Relaxed surfaces of V3CP (Cmcm)

Miller indices refer to the conventional cell with roughly a = 3.1 Å, b = 9.6 Å, c = 7.5 Å. A slab's termination, or an adsorbate's site, needn't be the most stable one. Unless it was free, the lattice is the bulk crystal's, which may come from another functional.

A (130) slab (8 C, 8 P and 24 V atoms), relaxed in RPBE:
40
Lattice="6.775 0 0 0 7.5457 0 0 0 22.4149" pbc="T T F"
P 1.789 5.659 7.223
C 4.557 0.065 7.737
C 4.557 3.708 7.737
V 4.194 5.659 7.725
V 6.542 4.198 7.775
V 6.542 7.12 7.775
P 0.66 1.886 7.881
V 2.593 0.416 8.15
V 2.593 3.357 8.15
V 5.065 1.886 8.327
P 6.342 5.659 9.539
V 1.971 5.659 9.645
V 4.435 4.182 9.921
V 4.435 7.137 9.921
C 2.401 0.013 10.119
C 2.401 3.759 10.119
V 0.4 0.43 10.247
V 0.4 3.343 10.247
V 2.907 1.886 10.579
P 5.286 1.886 10.624
P 4.154 5.659 11.791
V 6.533 5.659 11.835
V 2.264 4.203 12.167
V 2.264 7.116 12.167
C 0.263 3.786 12.296
C 0.263 7.532 12.296
V 5.005 0.409 12.494
V 5.005 3.364 12.494
V 0.693 1.886 12.769
P 3.098 1.886 12.876
V 4.375 5.659 14.088
V 0.071 4.189 14.265
V 0.071 7.13 14.265
P 2.005 5.659 14.534
V 2.898 0.425 14.64
V 2.898 3.348 14.64
V 5.245 1.886 14.69
C 4.883 3.838 14.678
C 4.883 7.481 14.678
P 0.876 1.886 15.192

A (130) slab with H added as an adsorbate (8 C, 1 H, 8 P and 24 V atoms), relaxed in RPBE with the first 20 atoms held:
41
Lattice="6.775 0 0 0 7.5457 0 0 0 22.4149" pbc="T T F"
P 1.789 5.659 5.973
C 4.557 0.065 6.487
C 4.557 3.708 6.487
V 6.542 4.198 6.525
V 4.194 5.659 6.475
V 6.542 7.12 6.525
P 0.66 1.886 6.631
V 2.593 0.416 6.9
V 2.593 3.357 6.9
V 5.065 1.886 7.077
P 6.342 5.659 8.289
V 1.971 5.659 8.395
V 4.435 4.182 8.671
V 4.435 7.137 8.671
C 2.401 0.013 8.869
C 2.401 3.759 8.869
V 0.4 0.43 8.997
V 0.4 3.343 8.997
V 2.907 1.886 9.329
P 5.286 1.886 9.374
P 4.156 5.659 10.54
V 6.531 5.659 10.578
V 2.267 4.2 10.908
V 2.267 7.119 10.908
C 0.265 3.788 11.045
C 0.265 7.531 11.045
V 5.002 0.419 11.257
V 5.002 3.354 11.257
V 0.686 1.886 11.51
P 3.079 1.886 11.628
V 4.383 5.659 12.83
V 0.094 4.175 13.011
V 0.094 7.144 13.011
P 2.025 5.659 13.273
V 2.943 0.441 13.441
V 2.943 3.331 13.441
C 4.925 3.85 13.408
C 4.925 7.468 13.408
V 5.262 1.886 13.522
P 0.847 1.886 13.94
H 3.628 1.886 14.435

A (130) slab with H added as an adsorbate (8 C, 1 H, 8 P and 24 V atoms), relaxed in RPBE with the first 20 atoms held:
41
Lattice="6.775 0 0 0 7.5457 0 0 0 22.4149" pbc="T T F"
P 1.789 5.659 5.973
C 4.557 0.065 6.487
C 4.557 3.708 6.487
V 6.542 4.198 6.525
V 4.194 5.659 6.475
V 6.542 7.12 6.525
P 0.66 1.886 6.631
V 2.593 0.416 6.9
V 2.593 3.357 6.9
V 5.065 1.886 7.077
P 6.342 5.659 8.289
V 1.971 5.659 8.395
V 4.435 4.182 8.671
V 4.435 7.137 8.671
C 2.401 0.013 8.869
C 2.401 3.759 8.869
V 0.4 0.43 8.997
V 0.4 3.343 8.997
V 2.907 1.886 9.329
P 5.286 1.886 9.374
P 4.163 5.66 10.564
V 6.537 5.66 10.579
V 2.266 4.207 10.92
V 2.266 7.113 10.921
C 0.266 3.795 11.061
C 0.266 7.524 11.063
V 5.013 0.413 11.246
V 5.013 3.361 11.246
V 0.691 1.888 11.513
P 3.09 1.887 11.611
V 4.438 5.66 12.878
V 0.075 4.22 13.036
V 0.077 7.101 13.037
P 2.054 5.66 13.275
V 2.881 0.421 13.369
V 5.29 1.888 13.445
V 2.881 3.353 13.369
C 4.849 3.783 13.392
C 4.85 7.538 13.39
H 6.102 5.66 13.822
P 0.891 1.887 13.947
